Relaxed point defects in AgAuTeS3 (P21/m)

Each is one defect in a periodic cell, named by the atoms that it adds and removes. Nearby atoms may have rearranged, and its site needn't be the most stable one. Unless it was free, the lattice is the bulk crystal's, which may come from another functional.

One S vacancy (Ag8Au8S23Te8, charge -2), loosely relaxed in r2SCAN:
47
Lattice="-0.3134 7.5786 8.2831 0.3134 7.5786 -8.2831 -8.9269 7.5786 -0.1071" pbc="T T T"
S -3.829 11.292 -6.021
Te -2.117 9.495 -5.609
Ag -6.108 13.059 -5.484
Te -7.578 16.543 -5.36
Ag -6.832 9.37 -2.877
Ag -2.16 9.518 -2.883
Ag -6.659 17.144 -2.913
Te -1.878 5.633 -2.762
Te -6.319 13.33 -2.797
Te -1.818 13.372 -2.807
S -0.295 3.836 -2.352
S -4.857 7.525 -2.444
S -0.393 7.512 -2.385
S -4.781 11.491 -2.432
S -4.823 15.193 -2.4
S -0.395 11.473 -2.295
S -3.14 9.506 -0.568
S -7.574 17.068 -0.56
S -7.493 9.503 -0.49
S -3.082 17.085 -0.541
Au -4.489 7.619 -0.08
Au -8.904 11.347 -0.072
Au -4.486 11.399 -0.066
Au -8.792 7.609 0.02
Au -0.012 7.587 -0.018
Au -4.428 15.198 -0.037
Au -8.89 18.993 -0.049
S -5.826 5.721 0.399
S -5.794 13.312 0.433
S -1.341 5.679 0.471
S -1.228 13.357 0.568
S -8.628 15.192 2.236
S -4.122 7.695 2.288
S -8.595 11.197 2.288
S -4.196 11.305 2.3
S -3.997 15.238 2.318
S -8.465 18.921 2.307
Te -2.613 9.533 2.695
Ag -6.807 13.157 2.733
Te -7.037 16.98 2.668
Ag -2.346 5.697 2.764
Ag -2.283 13.225 2.816
S -0.527 7.571 5.424
Ag -2.373 9.429 5.443
Te -6.719 13.266 5.462
S -5.148 11.431 5.82
Au -4.806 11.378 8.188

One S vacancy (Ag8Au8S23Te8, charge -1, atomic moments summing to 0.7 μB), loosely relaxed in r2SCAN:
47
Lattice="-0.3134 7.5786 8.2831 0.3134 7.5786 -8.2831 -8.9269 7.5786 -0.1071" pbc="T T T"
S -3.832 11.332 -6.025
Te -2.156 9.508 -5.629
Ag -6.09 13.03 -5.48
Te -7.692 16.423 -5.499
Ag -6.689 17.015 -2.977
Ag -6.725 9.408 -2.944
Ag -2.172 9.519 -2.902
Te -6.313 13.301 -2.805
Te -1.908 5.644 -2.744
Te -1.843 13.364 -2.734
S -0.309 3.862 -2.358
S -4.827 7.519 -2.447
S -4.763 11.472 -2.424
S -4.822 15.174 -2.419
S -0.428 7.519 -2.337
S -0.38 11.475 -2.302
S -3.115 9.498 -0.569
S -7.428 9.59 -0.564
S -7.63 17.061 -0.595
S -3.121 17.094 -0.56
Au -4.462 7.606 -0.083
Au -8.894 11.377 -0.096
Au -4.445 11.394 -0.06
Au -4.426 15.178 -0.052
Au -8.88 19.019 -0.058
Au -0.021 7.562 0.01
Au -8.743 7.714 -0.015
S -5.839 5.734 0.397
S -5.79 13.289 0.424
S -1.358 5.666 0.508
S -1.157 13.417 0.615
S -4.109 7.688 2.285
S -8.601 11.151 2.263
S -4.143 11.318 2.304
S -8.6 15.183 2.262
S -4.03 15.241 2.308
S -8.47 18.926 2.289
Te -7.022 16.996 2.624
Te -2.576 9.517 2.679
Ag -6.795 13.137 2.729
Ag -2.361 5.719 2.825
Ag -2.313 13.241 2.827
Ag -2.407 9.463 5.414
Te -6.702 13.265 5.458
S -0.582 7.586 5.811
S -5.202 11.391 5.812
Au -4.81 11.403 8.177

One Ag vacancy (Ag7Au8S24Te8, charge -1), loosely relaxed in r2SCAN:
47
Lattice="-0.3134 7.5786 8.2831 0.3134 7.5786 -8.2831 -8.9269 7.5786 -0.1071" pbc="T T T"
S -3.816 11.309 -5.983
S -8.236 15.219 -6.02
Te -2.288 9.471 -5.579
Ag -6.414 13.281 -5.533
Ag -6.677 9.467 -2.962
Ag -2.166 9.468 -2.866
Te -6.309 13.324 -2.818
Te -1.905 5.72 -2.726
Te -1.909 13.224 -2.726
S -0.389 3.859 -2.365
S -4.838 7.521 -2.427
S -4.84 11.417 -2.428
S -4.78 15.128 -2.429
S -0.358 7.548 -2.346
S -0.361 11.394 -2.346
S -7.63 17.048 -0.666
S -7.578 9.471 -0.619
S -3.141 9.47 -0.542
S -3.105 17.049 -0.535
Au -8.91 7.579 -0.11
Au -4.467 7.562 -0.068
Au -8.91 11.363 -0.11
Au -4.466 11.38 -0.068
Au -4.453 15.161 -0.072
Au -0.005 7.584 0.009
Au -0.006 11.359 0.009
S -5.811 5.665 0.411
S -5.812 13.276 0.412
S -1.336 5.668 0.51
S -1.337 13.275 0.51
S -4.098 7.62 2.293
S -8.551 11.3 2.263
S -4.099 11.32 2.292
S -8.565 15.203 2.258
S -4.13 15.21 2.301
S -8.563 18.896 2.256
Te -7.033 17.049 2.604
Te -7.069 9.471 2.74
Te -2.579 9.47 2.682
Ag -2.288 5.67 2.844
Ag -6.731 13.243 2.752
Ag -2.288 13.268 2.843
Ag -2.507 9.468 5.402
Te -6.625 13.197 5.466
S -0.7 7.501 5.917
S -5.093 11.393 5.853
Au -4.77 11.357 8.211

One Te vacancy (Ag8Au8S24Te7, charge -2), loosely relaxed in r2SCAN:
47
Lattice="-0.3134 7.5786 8.2831 0.3134 7.5786 -8.2831 -8.9269 7.5786 -0.1071" pbc="T T T"
Au 0.256 7.562 -8.166
S -3.69 11.269 -6.023
S -8.4 15.239 -5.94
Te -1.984 9.474 -5.722
Ag -6.582 13.509 -5.627
Ag -2.186 9.466 -2.975
Te -6.344 13.268 -2.894
Te -1.846 5.657 -2.771
Ag -6.857 9.469 -2.776
Te -1.843 13.282 -2.765
S -4.864 7.536 -2.475
S -4.864 11.4 -2.476
S -4.741 15.043 -2.493
Ag -6.243 17.046 -2.546
S -0.302 3.834 -2.309
S -0.371 7.523 -2.33
S -0.37 11.413 -2.334
S -3.181 9.468 -0.633
S -3.06 17.047 -0.606
S -7.604 17.049 -0.497
S -7.604 9.47 -0.359
Au -4.402 3.791 -0.089
Au -4.51 7.57 -0.106
Au -4.515 11.362 -0.105
Au -4.404 15.147 -0.086
Au -0.024 7.576 0.027
Au -0.03 11.363 0.024
Au -0.055 3.803 0.117
S -5.816 5.648 0.387
S -1.407 5.716 0.443
S -1.408 13.225 0.445
S -5.815 13.288 0.388
S -4.188 7.626 2.256
S -8.726 11.285 2.345
S -4.2 11.301 2.255
S -8.64 15.203 2.293
S -4 15.248 2.262
S -8.639 18.892 2.29
Te -2.684 9.471 2.627
Ag -6.9 13.008 2.655
Te -7.132 17.047 2.736
Ag -2.092 5.436 2.85
Ag -2.059 13.534 2.854
Ag -2.413 9.47 5.344
Te -6.655 13.246 5.386
S -5.051 11.472 5.789
S -0.615 7.529 5.974

One Te vacancy (Ag8Au8S24Te7, charge -1, atomic moments summing to 0.7 μB), relaxed in r2SCAN:
47
Lattice="-0.3134 7.5786 8.2831 0.3134 7.5786 -8.2831 -8.9269 7.5786 -0.1071" pbc="T T T"
S -3.754 11.294 -6.006
S -8.477 15.213 -5.976
Te -2.138 9.468 -5.68
Ag -6.601 13.495 -5.607
Ag -2.218 9.472 -2.949
Te -6.348 13.269 -2.876
Te -1.802 5.682 -2.781
Ag -6.818 9.465 -2.776
Te -1.802 13.258 -2.782
S -4.868 7.537 -2.452
S -4.873 11.401 -2.451
S -4.721 15.025 -2.483
Ag -6.184 17.046 -2.475
S -0.283 3.832 -2.343
S -0.346 7.559 -2.347
S -0.344 11.381 -2.348
S -3.167 9.47 -0.603
S -3.09 17.048 -0.59
S -7.615 17.048 -0.491
S -7.604 9.47 -0.356
Au -4.424 3.796 -0.078
Au -4.491 7.57 -0.083
Au -4.493 11.368 -0.084
Au -4.421 15.14 -0.079
Au -0.033 7.576 0.016
Au -0.032 11.364 0.016
Au -0.08 3.788 0.071
Au -0.078 15.15 0.072
S -5.812 5.665 0.407
S -1.429 5.708 0.384
S -1.427 13.232 0.386
S -5.813 13.273 0.405
S -4.118 7.621 2.278
S -8.796 11.31 2.307
S -4.123 11.314 2.278
S -8.621 15.191 2.283
S -4.068 15.222 2.277
S -8.619 18.906 2.282
Te -2.618 9.47 2.644
Ag -6.913 13.022 2.672
Te -7.126 17.048 2.729
Ag -2.037 5.492 2.8
Ag -2.034 13.457 2.803
Ag -2.427 9.472 5.364
Te -6.657 13.248 5.406
S -5.032 11.49 5.801
S -0.6 7.532 5.942

One Au vacancy (Ag8Au7S24Te8, charge -1), loosely relaxed in r2SCAN:
47
Lattice="-0.3134 7.5786 8.2831 0.3134 7.5786 -8.2831 -8.9269 7.5786 -0.1071" pbc="T T T"
S -3.728 11.317 -5.973
S -8.389 15.083 -5.902
Te -2.204 9.447 -5.631
Ag -6.493 13.309 -5.538
Ag -6.69 17.049 -2.998
Ag -2.141 9.509 -2.891
Te -1.869 5.714 -2.839
Ag -6.697 9.557 -2.8
Te -6.333 13.265 -2.809
Te -1.732 13.396 -2.629
S -0.354 3.871 -2.406
S -4.842 7.535 -2.417
S -0.347 7.553 -2.354
S -4.783 11.45 -2.424
S -4.832 15.123 -2.42
S -0.307 11.442 -2.31
S -7.89 9.357 -0.632
S -3.119 9.477 -0.556
S -7.546 17.018 -0.599
S -3.124 17.053 -0.548
Au -4.452 3.799 -0.058
Au -4.456 7.574 -0.06
Au -4.462 11.37 -0.057
Au -4.457 15.153 -0.055
Au -8.856 18.939 -0.065
Au -0.07 3.795 -0.047
Au -0.003 7.588 0.002
S -5.803 5.686 0.435
S -5.809 13.261 0.444
S -1.374 5.72 0.485
S -1.037 13.376 0.514
S -8.619 11.296 2.198
S -8.581 15.179 2.249
S -4.094 7.614 2.307
S -4.145 11.286 2.311
S -4.083 15.202 2.304
S -8.573 18.867 2.294
Te -7.193 9.343 2.515
Te -2.593 9.472 2.695
Ag -2.228 13.182 2.683
Te -7.061 17.021 2.721
Ag -6.783 13.226 2.78
Ag -2.233 5.688 2.884
Ag -2.431 9.429 5.424
Te -6.721 13.292 5.519
S -0.535 7.657 5.794
S -5.199 11.422 5.862

One Au vacancy (Ag8Au7S24Te8, charge -2, atomic moments summing to 0.7 μB), loosely relaxed in r2SCAN:
47
Lattice="-0.3134 7.5786 8.2831 0.3134 7.5786 -8.2831 -8.9269 7.5786 -0.1071" pbc="T T T"
S -3.75 11.287 -5.978
S -8.385 15.147 -5.896
Te -2.18 9.445 -5.644
Ag -6.565 13.339 -5.554
Ag -2.143 9.494 -2.897
Ag -6.71 9.553 -2.888
Ag -6.703 17.083 -2.949
Te -1.877 5.693 -2.785
Te -6.288 13.253 -2.828
Te -1.768 13.378 -2.735
S -0.33 3.856 -2.384
S -4.883 7.547 -2.409
S -0.338 7.534 -2.369
S -4.705 11.475 -2.436
S -4.824 15.139 -2.421
S -0.351 11.429 -2.34
S -3.129 9.463 -0.554
S -7.592 9.561 -0.598
S -7.546 17.021 -0.586
S -3.101 17.061 -0.554
Au -4.461 3.788 -0.055
Au -4.491 7.583 -0.052
Au -8.914 11.426 -0.136
Au -4.47 11.36 -0.054
Au -8.91 15.142 -0.114
Au -4.444 15.168 -0.057
Au -8.922 18.905 -0.088
S -5.819 5.676 0.44
S -5.79 13.274 0.439
S -1.385 5.714 0.476
S -1.342 13.172 0.484
S -8.574 11.309 2.224
S -4.102 7.598 2.31
S -4.222 11.262 2.327
S -8.586 15.203 2.252
S -4.044 15.191 2.299
S -8.596 18.883 2.269
Te -7.157 9.359 2.624
Te -2.639 9.484 2.712
Te -7.05 17.046 2.674
Ag -2.223 5.655 2.839
Ag -6.781 13.243 2.78
Ag -2.215 13.188 2.778
Ag -2.362 9.4 5.438
Te -6.745 13.291 5.526
S -0.542 7.591 5.784
S -5.176 11.45 5.869

One interstitial S atom (Ag8Au8S25Te8, charge -2), loosely relaxed in r2SCAN:
49
Lattice="-0.3134 7.5786 8.2831 0.3134 7.5786 -8.2831 -8.9269 7.5786 -0.1071" pbc="T T T"
S -3.824 11.266 -5.966
S -8.402 15.154 -6.038
Te -2.224 9.456 -5.545
Ag -6.514 13.19 -5.515
Ag -6.663 9.473 -2.924
Ag -2.267 9.549 -2.858
Ag -6.714 17.081 -2.928
Te -1.823 5.631 -2.797
Te -1.89 13.238 -2.803
S -4.864 7.504 -2.552
Te -6.568 13.374 -2.593
S -0.181 3.86 -2.378
S -0.332 11.422 -2.375
S -5.014 11.543 -2.354
S -0.453 7.569 -2.306
S -4.93 15.123 -2.183
S -7.579 9.412 -0.583
S -3.171 9.624 -0.555
S -7.567 17.037 -0.589
S -3.119 17.015 -0.474
Au -4.395 7.587 -0.225
Au -8.903 11.338 -0.122
Au -8.865 18.943 -0.107
Au -4.494 18.907 -0.056
Au -0.042 7.612 0.049
Au -4.695 11.38 0.018
Au -0.062 15.132 -0.031
Au -4.514 15.15 0.135
S -5.739 5.709 0.32
S -1.338 5.64 0.41
S -1.379 13.212 0.428
S -5.968 13.313 0.52
S -3.548 7.664 1.964
S -8.668 11.243 2.235
S -8.288 18.866 2.225
S -8.666 15.294 2.32
S -4.61 11.21 2.39
S -3.984 15.113 2.464
Te -6.906 16.923 2.635
Te -6.987 9.336 2.666
Ag -2.153 5.473 2.786
Ag -7.008 13.235 2.8
Ag -1.969 13.215 2.818
Te -2.409 10.402 2.922
S -5.06 7.363 3.239
Ag -2.699 9.514 5.453
Te -6.749 13.256 5.484
S -0.723 7.535 5.883
S -5.205 11.413 5.864

One interstitial S atom (Ag8Au8S25Te8, charge -1, atomic moments summing to 0.7 μB), loosely relaxed in r2SCAN:
49
Lattice="-0.3134 7.5786 8.2831 0.3134 7.5786 -8.2831 -8.9269 7.5786 -0.1071" pbc="T T T"
S -3.819 11.263 -5.98
S -8.404 15.161 -6.026
Te -2.231 9.44 -5.564
Ag -6.398 13.197 -5.534
Ag -6.697 9.47 -2.913
Ag -2.248 9.532 -2.872
Ag -6.709 17.082 -2.924
Te -1.858 5.664 -2.757
Te -1.903 13.233 -2.764
Te -6.527 13.325 -2.639
S -4.868 7.526 -2.521
S -0.277 3.847 -2.359
S -4.984 11.499 -2.369
S -0.418 7.57 -2.329
S -0.343 11.417 -2.348
S -4.929 15.1 -2.19
S -7.634 9.431 -0.58
S -3.155 9.616 -0.561
S -7.554 17.035 -0.579
S -3.144 16.989 -0.491
Au -4.376 7.602 -0.192
Au -8.847 18.944 -0.098
Au -4.478 18.907 -0.067
Au -0.025 3.777 -0.005
Au -0.037 7.612 0.028
Au -4.685 11.364 0.006
Au -0.087 15.136 -0.009
Au -4.53 15.12 0.116
S -5.724 5.707 0.324
S -1.357 5.675 0.417
S -1.364 13.194 0.459
S -5.984 13.287 0.502
S -3.514 7.661 1.997
S -8.733 11.296 2.249
S -8.27 18.895 2.233
S -8.68 15.307 2.293
S -4.579 11.189 2.376
S -4 15.105 2.442
Te -6.918 16.934 2.64
Te -7.069 9.398 2.657
Ag -2.123 5.443 2.822
Ag -1.99 13.225 2.849
Ag -7.015 13.252 2.792
Te -2.4 10.323 2.852
S -5.065 7.491 3.223
Ag -2.621 9.486 5.433
Te -6.718 13.258 5.481
S -0.73 7.528 5.902
S -5.176 11.409 5.856

One interstitial Ag atom (Ag9Au8S24Te8, charge +1), relaxed in r2SCAN:
49
Lattice="-0.3134 7.5786 8.2831 0.3134 7.5786 -8.2831 -8.9269 7.5786 -0.1071" pbc="T T T"
Au -4.134 11.35 -8.309
S -8.255 15.163 -6.023
S -3.831 11.27 -5.948
Te -2.27 9.448 -5.569
Ag -6.435 13.265 -5.511
Ag -2.216 9.443 -2.856
Ag -6.657 9.484 -2.928
Ag -6.661 17.042 -2.933
Te -1.89 5.682 -2.764
Te -6.347 13.258 -2.801
Te -1.983 13.257 -2.705
S -0.366 3.839 -2.381
S -0.364 7.523 -2.383
S -4.772 7.568 -2.375
S -4.819 11.411 -2.411
S -4.823 15.11 -2.413
S -0.406 11.411 -2.335
S -7.605 9.467 -0.602
S -7.596 17.059 -0.603
S -3.119 9.492 -0.511
S -3.117 17.026 -0.513
Au -4.476 11.38 -0.054
Au -4.48 15.143 -0.058
Au -0.027 3.788 -0.031
Au -4.45 7.591 -0.021
Au -0.016 7.58 -0.035
Au -0.006 11.376 0.012
Au -0.006 15.144 0.011
S -5.78 5.681 0.449
S -5.839 13.26 0.437
S -1.375 5.689 0.468
S -1.368 13.26 0.466
S -8.646 11.187 2.207
S -8.612 15.334 2.2
S -4.154 7.675 2.34
S -4.122 11.33 2.306
S -4.126 15.189 2.303
S -8.569 18.939 2.262
Te -7.04 9.43 2.631
Te -7.027 17.107 2.633
Ag -2.537 5.684 2.743
Te -2.586 9.491 2.714
Ag -2.262 13.258 2.81
Ag -6.153 13.294 2.902
Ag -8.903 13.271 3.624
Ag -2.529 9.487 5.425
Te -6.568 13.258 5.571
S -0.716 7.522 5.944
S -5.079 11.374 5.902

One interstitial Te atom (Ag8Au8S24Te9, charge +4), loosely relaxed in r2SCAN:
49
Lattice="-0.3134 7.5786 8.2831 0.3134 7.5786 -8.2831 -8.9269 7.5786 -0.1071" pbc="T T T"
S -8.238 15.173 -6.119
S -3.841 11.321 -5.917
Ag -6.415 13.263 -5.551
Te -2.288 9.476 -5.512
Ag -6.646 9.449 -2.953
Ag -6.64 17.079 -2.949
Te -1.784 5.682 -2.791
Ag -2.386 9.239 -2.799
Te -6.375 13.265 -2.82
Te -2.578 13.264 -2.5
S -0.296 3.823 -2.38
S -0.298 7.543 -2.379
S -4.789 11.414 -2.401
S -0.753 11.381 -2.384
S -4.778 15.111 -2.405
S -4.601 7.66 -2.339
S -7.583 9.442 -0.631
S -7.577 17.076 -0.629
S -3.041 9.494 -0.41
S -3.04 17.033 -0.414
Au -8.918 11.353 -0.128
Au -0.022 11.392 -0.09
Au -8.915 15.167 -0.126
Au -4.383 3.782 0.01
Au -4.383 7.587 0.013
Au -4.457 11.349 -0.037
Au -4.452 15.174 -0.042
S -5.8 13.264 0.331
S -5.75 5.685 0.409
S -1.424 13.257 0.374
S -1.358 5.683 0.45
S -8.396 11.261 2.205
S -8.406 15.26 2.21
S -8.543 18.928 2.161
S -4.13 11.303 2.304
S -4.123 15.219 2.297
S -4.149 7.625 2.369
Te -6.942 9.341 2.588
Te -6.943 17.175 2.584
Ag -6.372 13.306 2.7
Ag -2.368 13.257 2.749
Ag -2.469 5.685 2.788
Te -2.598 9.474 2.773
Te -0.178 5.65 4.208
Te -6.248 13.268 5.409
Ag -2.688 9.699 5.486
S -1.054 7.539 5.898
S -4.915 11.296 5.938
Au -0.339 7.547 8.196

One interstitial Te atom (Ag8Au8S24Te9, charge +2), loosely relaxed in r2SCAN:
49
Lattice="-0.3134 7.5786 8.2831 0.3134 7.5786 -8.2831 -8.9269 7.5786 -0.1071" pbc="T T T"
S -3.741 11.304 -5.995
S -8.309 15.193 -6.033
Te -2.239 9.412 -5.675
Ag -6.216 13.3 -5.417
Te -4.341 15.149 -4.21
Ag -2.061 9.483 -2.965
Ag -6.696 9.451 -2.947
Ag -7.047 17.448 -2.944
Te -1.863 13.257 -2.791
Te -1.988 5.658 -2.749
Te -6.719 13.009 -2.656
S -4.853 7.57 -2.492
S -0.562 3.69 -2.428
S -0.372 7.437 -2.364
S -4.901 11.459 -2.39
S -0.337 11.414 -2.255
S -5.708 15.16 -2.027
S -7.574 9.424 -0.607
S -3.032 9.586 -0.642
S -3.294 16.958 -0.579
S -7.669 17.119 -0.52
Au -4.32 7.652 -0.184
Au -0.045 3.711 -0.104
Au -4.475 3.811 -0.066
Au -4.497 11.368 -0.062
Au -0.016 7.575 -0.009
Au -0.026 15.151 -0.007
Au -8.915 19.045 -0.019
Au -4.647 15.081 0.058
S -1.309 5.624 0.401
S -5.696 5.793 0.457
S -5.95 13.157 0.518
S -1.416 13.308 0.49
S -3.27 7.58 1.907
S -8.642 11.324 2.134
S -8.603 15.306 2.24
S -4.085 11.276 2.267
S -8.404 19.054 2.308
S -4.122 15.17 2.368
Te -2.265 9.733 2.549
Te -6.986 17.081 2.635
Te -7.122 9.476 2.673
Ag -1.92 5.3 2.826
Ag -6.922 13.253 2.839
Ag -2.285 13.287 2.832
Ag -2.761 9.427 5.301
Te -6.741 13.333 5.547
S -0.682 7.545 5.913
S -5.241 11.441 5.869

One interstitial Te atom (Ag8Au8S24Te9, charge +3, atomic moments summing to 0.7 μB), loosely relaxed in r2SCAN:
49
Lattice="-0.3134 7.5786 8.2831 0.3134 7.5786 -8.2831 -8.9269 7.5786 -0.1071" pbc="T T T"
S -8.206 15.202 -6.111
S -3.837 11.304 -5.921
Te -2.259 9.479 -5.534
Ag -6.421 13.265 -5.543
Ag -6.655 9.396 -2.98
Ag -6.656 17.129 -2.981
Te -1.808 5.681 -2.763
Ag -2.371 9.256 -2.829
Te -6.431 13.261 -2.817
S -0.301 3.82 -2.402
S -0.3 7.543 -2.4
S -4.834 11.408 -2.4
S -0.812 11.42 -2.357
Te -2.709 13.265 -2.408
S -4.829 15.115 -2.406
S -4.585 7.636 -2.345
S -7.565 9.422 -0.66
S -7.559 17.096 -0.659
S -3.049 9.496 -0.43
S -3.054 17.032 -0.435
Au -8.875 11.351 -0.159
Au -8.869 15.167 -0.157
Au -0.002 11.399 -0.077
Au -4.386 3.782 0.004
Au -4.381 7.589 0.011
Au -4.471 11.348 -0.037
Au -4.467 15.175 -0.044
S -5.742 5.687 0.421
S -1.294 5.682 0.418
S -5.809 13.263 0.366
S -1.352 13.257 0.49
S -8.381 11.29 2.179
S -8.396 15.233 2.185
S -8.512 18.9 2.171
S -4.099 11.314 2.303
S -4.087 15.209 2.295
S -4.144 7.642 2.367
Te -6.923 9.389 2.575
Te -6.924 17.127 2.574
Ag -2.526 5.681 2.732
Te -2.574 9.474 2.756
Ag -6.327 13.313 2.751
Ag -2.316 13.254 2.809
Te -0.278 5.65 4.239
Te -6.281 13.272 5.437
Ag -2.68 9.677 5.459
S -1.109 7.502 5.921
S -4.907 11.321 5.93
Au -0.319 7.538 8.207

One interstitial Te atom (Ag8Au8S24Te9, charge +1, atomic moments summing to 0.7 μB), relaxed in r2SCAN:
49
Lattice="-0.3134 7.5786 8.2831 0.3134 7.5786 -8.2831 -8.9269 7.5786 -0.1071" pbc="T T T"
S -3.735 11.304 -5.998
S -8.301 15.188 -6.03
Te -2.222 9.424 -5.687
Ag -6.259 13.322 -5.401
Te -4.333 15.159 -4.204
Ag -2.071 9.507 -2.998
Ag -7.042 17.42 -2.951
Ag -6.687 9.472 -2.947
Te -1.988 5.659 -2.751
Te -1.899 13.29 -2.797
Te -6.8 13.004 -2.591
S -4.871 7.564 -2.495
S -0.58 3.696 -2.409
S -0.38 7.455 -2.364
S -4.931 11.503 -2.394
S -0.364 11.437 -2.267
S -5.7 15.123 -2.025
S -3.058 9.594 -0.704
S -7.564 9.426 -0.605
S -3.309 16.948 -0.594
S -7.671 17.12 -0.535
Au -4.328 7.669 -0.195
Au -0.049 3.7 -0.086
Au -4.492 11.368 -0.061
Au -4.494 18.946 -0.061
Au -0.033 7.589 -0.006
Au -0.031 15.165 -0.004
Au -0.013 11.447 0.077
Au -4.66 15.085 0.076
S -1.299 5.62 0.414
S -5.666 5.794 0.47
S -1.41 13.313 0.485
S -5.917 13.15 0.58
S -3.277 7.62 1.901
S -8.612 11.301 2.149
S -8.599 15.286 2.245
S -4.052 11.236 2.273
S -8.393 19.043 2.29
S -4.105 15.178 2.373
Te -2.181 9.739 2.468
Te -6.989 17.078 2.631
Te -7.079 9.445 2.676
Ag -1.931 5.323 2.829
Ag -2.29 13.267 2.827
Ag -6.905 13.233 2.874
Ag -2.71 9.407 5.28
Te -6.755 13.318 5.563
S -0.679 7.549 5.913
S -5.242 11.436 5.874

One interstitial Au atom (Ag8Au9S24Te8, charge +1), loosely relaxed in r2SCAN:
49
Lattice="-0.3134 7.5786 8.2831 0.3134 7.5786 -8.2831 -8.9269 7.5786 -0.1071" pbc="T T T"
S -3.902 11.364 -6.063
S -8.336 15.228 -6.11
Te -2.308 9.573 -5.679
Ag -6.508 13.265 -5.581
Ag -6.765 9.514 -2.991
Ag -6.763 17.014 -2.991
Ag -2.283 9.476 -2.948
Te -6.442 13.263 -2.859
Te -1.955 13.26 -2.828
Te -1.833 5.684 -2.735
S -4.996 7.514 -2.491
S -4.915 11.427 -2.473
S -4.916 15.098 -2.471
S -0.369 3.781 -2.397
S -0.367 7.585 -2.395
S -0.431 11.405 -2.434
S -7.648 9.464 -0.639
S -3.239 9.459 -0.622
S -7.646 17.063 -0.638
S -3.239 17.066 -0.622
Au -4.574 7.55 -0.143
Au -4.574 11.368 -0.119
Au -0.081 11.366 -0.077
Au -4.577 15.16 -0.117
Au -0.049 3.786 -0.041
Au -0.049 7.587 -0.038
S -5.959 5.685 0.328
S -1.396 5.686 0.426
S -5.943 13.263 0.438
S -1.421 13.262 0.414
S -4.214 7.582 2.22
S -4.159 11.191 2.211
S -8.653 11.327 2.208
S -8.653 15.2 2.21
S -4.157 15.332 2.211
S -8.649 18.878 2.173
Te -2.62 9.374 2.605
Te -7.106 9.488 2.584
Te -7.106 17.038 2.583
Ag -2.394 5.683 2.742
Au -6.939 13.263 2.731
Ag -1.732 13.265 2.872
Ag -4.407 13.261 3.711
Ag -2.595 9.464 5.336
Te -6.93 13.263 5.435
S -0.745 7.538 5.848
S -5.309 11.433 5.793
Au -4.889 11.396 8.141
Au -0.389 7.576 8.204

S in place of one Au atom (Ag8Au7S25Te8, charge -1), loosely relaxed in r2SCAN:
48
Lattice="-0.3134 7.5786 8.2831 0.3134 7.5786 -8.2831 -8.9269 7.5786 -0.1071" pbc="T T T"
S -3.793 11.296 -5.984
S -8.294 15.157 -5.849
Te -2.238 9.469 -5.628
Ag -6.447 13.287 -5.528
Ag -6.789 9.415 -2.887
Ag -2.186 9.47 -2.9
Ag -6.695 17.078 -2.905
Te -1.891 5.674 -2.759
Te -6.318 13.247 -2.808
Te -1.882 13.272 -2.768
S -0.338 3.846 -2.363
S -4.853 7.541 -2.408
S -4.772 11.436 -2.438
S -0.367 11.404 -2.356
S -4.822 15.12 -2.431
S -0.382 7.524 -2.349
S -3.121 9.469 -0.552
S -7.555 17.015 -0.566
S -3.136 17.072 -0.554
S -7.521 9.619 -0.547
Au -8.922 11.425 -0.111
Au -4.463 11.361 -0.068
Au -4.465 15.168 -0.068
Au -8.916 18.92 -0.091
Au -4.472 7.584 -0.049
Au -0.015 7.572 0.008
S -0.089 14.984 0.133
S -5.811 5.687 0.436
S -5.798 13.265 0.424
S -1.397 5.71 0.478
S -1.296 13.274 0.454
S -4.108 7.632 2.316
S -8.576 11.315 2.254
S -4.115 11.312 2.299
S -8.583 15.188 2.261
S -4.098 15.212 2.29
S -8.579 18.885 2.277
Te -7.101 9.427 2.673
Te -2.584 9.472 2.701
Te -7.069 17.034 2.686
Ag -2.271 5.653 2.81
Ag -6.749 13.241 2.77
Ag -2.323 13.289 2.802
Ag -2.424 9.43 5.428
Te -6.707 13.284 5.506
S -0.706 7.521 5.918
S -5.168 11.444 5.868
Au -4.787 11.378 8.225

Ag in place of one S atom (Ag9Au8S23Te8, charge +1), loosely relaxed in r2SCAN:
48
Lattice="-0.3134 7.5786 8.2831 0.3134 7.5786 -8.2831 -8.9269 7.5786 -0.1071" pbc="T T T"
S -3.762 11.311 -5.997
Ag -8.684 14.733 -5.792
Te -2.251 9.423 -5.563
Ag -6.096 13.107 -5.449
Ag -6.621 9.502 -2.955
Ag -2.187 9.485 -2.848
Te -6.362 13.304 -2.769
Te -1.85 13.318 -2.758
Ag -6.653 17.043 -2.847
Te -1.912 5.682 -2.691
S -0.341 3.864 -2.355
S -4.811 7.534 -2.416
S -4.805 11.458 -2.418
S -4.831 15.15 -2.404
S -0.38 7.544 -2.339
S -0.382 11.456 -2.275
S -7.507 9.537 -0.632
S -3.131 9.503 -0.527
S -7.64 17.112 -0.53
S -3.126 17.059 -0.532
Au -8.872 7.676 -0.203
Au -4.452 3.809 -0.069
Au -4.456 7.597 -0.053
Au -8.898 11.366 -0.108
Au -4.487 11.389 -0.056
Au -0.004 7.591 0.024
Au -4.482 15.17 -0.045
Au -8.91 19.044 -0.016
S -5.804 5.708 0.437
S -5.842 13.275 0.422
S -1.314 5.675 0.501
S -1.232 13.418 0.657
S -4.078 7.659 2.31
S -8.623 11.17 2.266
S -4.17 11.299 2.309
S -8.586 15.199 2.278
S -4.16 15.214 2.313
S -8.462 18.924 2.326
Te -7.005 17.003 2.631
Te -7.261 9.212 2.733
Te -2.577 9.517 2.703
Ag -6.851 13.17 2.746
Ag -2.332 5.715 2.794
Ag -2.498 13.212 2.896
Ag -2.469 9.485 5.429
Te -6.658 13.266 5.485
S -0.626 7.568 5.81
S -5.133 11.423 5.857
